Relaxed surfaces of BaB2Se6 (Cmce)

Miller indices refer to the conventional cell with roughly a = 11.3 Å, b = 7.7 Å, c = 10.3 Å. A slab's termination, or an adsorbate's site, needn't be the most stable one. Unless it was free, the lattice is the bulk crystal's, which may come from another functional.

A (001) slab (4 B, 2 Ba and 12 Se atoms), relaxed in r2SCAN+rVV10:
18
Lattice="6.8237 0 0 -2.49 6.3532 0 0 0 23.8295" pbc="T T F"
Se 1.668 2.446 7.954
Se 4.814 3.172 8.306
Se 1.197 5.639 8.306
B 3.209 2.434 9.314
B 1.095 3.876 9.314
Ba 0.008 0.012 9.644
Se 3.456 0.644 10.249
Se -0.661 3.453 10.249
Se 2.55 3.738 10.809
Se 0.383 0.561 13.021
Se 3.996 0.276 13.581
Se -1.201 3.821 13.581
Ba 2.175 3.189 14.185
B 5.752 0.699 14.515
B -1.448 5.611 14.515
Se 5.853 2.463 15.523
Se 0.157 6.349 15.523
Se 3.835 5.622 15.876
